Relaxed point defects in Cs2K2TeO5 (P42/mnm)

Each is one defect in a periodic cell, named by the atoms that it adds and removes. Nearby atoms may have rearranged, and its site needn't be the most stable one. Unless it was free, the lattice is the bulk crystal's, which may come from another functional.

One interstitial Br atom (BrCs16K16O40Te8, net moment 1 μB), relaxed in r2SCAN with the lattice free:
81
Lattice="-9.4479 -9.4108 0.0001 -9.1853 9.147 0 0.3939 27.8366 -9.6097" pbc="T T T"
O -10.516 19.952 -9.607
Te -11.851 21.254 -9.607
O -11.088 22.99 -9.607
O -7.054 23.393 -9.607
Te -15.28 24.711 -9.607
Te -5.959 24.95 -9.607
O -13.526 25.397 -9.607
O -4.248 25.786 -9.607
O -16.625 26.016 -9.607
Cs -10.341 26.043 -9.607
O -7.177 26.368 -9.607
Cs -1.055 26.426 -9.607
O -10.964 28.886 -9.607
Cs -16.727 28.996 -9.607
O -13.879 29.226 -9.607
Cs -7.477 29.436 -9.607
O -4.118 29.863 -9.607
Te -12.308 30.219 -9.607
O -13.147 31.927 -9.607
Br -9.882 32.111 -9.607
O -6.367 32.326 -9.607
O -2.955 21.285 -7.709
O -11.982 21.388 -7.681
O -15.186 24.624 -7.667
O -5.784 24.763 -7.701
K -5.654 21.986 -7.607
K -2.994 24.22 -7.618
K -14.724 21.763 -7.524
K -12.397 24.152 -7.527
Cs -13.659 18.35 -7.261
Cs -4.36 18.373 -7.2
Cs -9.023 23.052 -7.191
K -0.904 19.713 -6.967
K -7.827 17.308 -6.883
K -7.688 26.61 -6.915
K -10.184 19.555 -6.849
Cs -8.674 13.882 -6.655
O -10.64 16.753 -6.704
O -16.647 19.973 -6.726
O -7.391 20.078 -6.718
O -10.573 26.013 -6.744
O -9.09 6.807 -4.863
Te -10.9 7.373 -4.819
O -11.66 9.108 -4.817
O -6.597 9.196 -4.809
Te -7.384 10.921 -4.8
O -9.18 11.538 -4.822
Cs -12.35 12.15 -4.835
O -15.482 12.223 -4.817
Cs -3.033 12.282 -4.768
O -6.166 12.355 -4.786
O -12.005 15.234 -4.811
Cs -15.036 15.332 -4.842
O -2.689 15.366 -4.792
Cs -5.719 15.464 -4.762
Te -10.769 16.652 -4.784
O -11.528 18.387 -4.786
O -6.466 18.475 -4.794
Te -7.252 20.2 -4.803
O -9.048 20.817 -4.782
O -8.959 16.086 -4.74
O -7.593 1.548 -2.877
Cs -8.805 4.603 -2.948
O -10.771 7.474 -2.899
O -1.518 7.587 -2.86
O -7.522 10.799 -2.885
K -10.315 10.276 -2.754
K -17.267 7.92 -2.689
K -7.959 8.029 -2.721
K -10.483 1.023 -2.637
Cs -4.492 9.094 -2.404
Cs -9.154 13.773 -2.413
Cs -13.79 9.071 -2.343
K -5.67 3.337 -2.079
K -3.343 5.726 -2.076
K -15.233 3.296 -1.997
K -12.573 5.53 -1.986
O -12.534 2.595 -1.895
O -2.928 2.962 -1.923
O -15.363 6.074 -1.902
O -6.131 6.198 -1.936
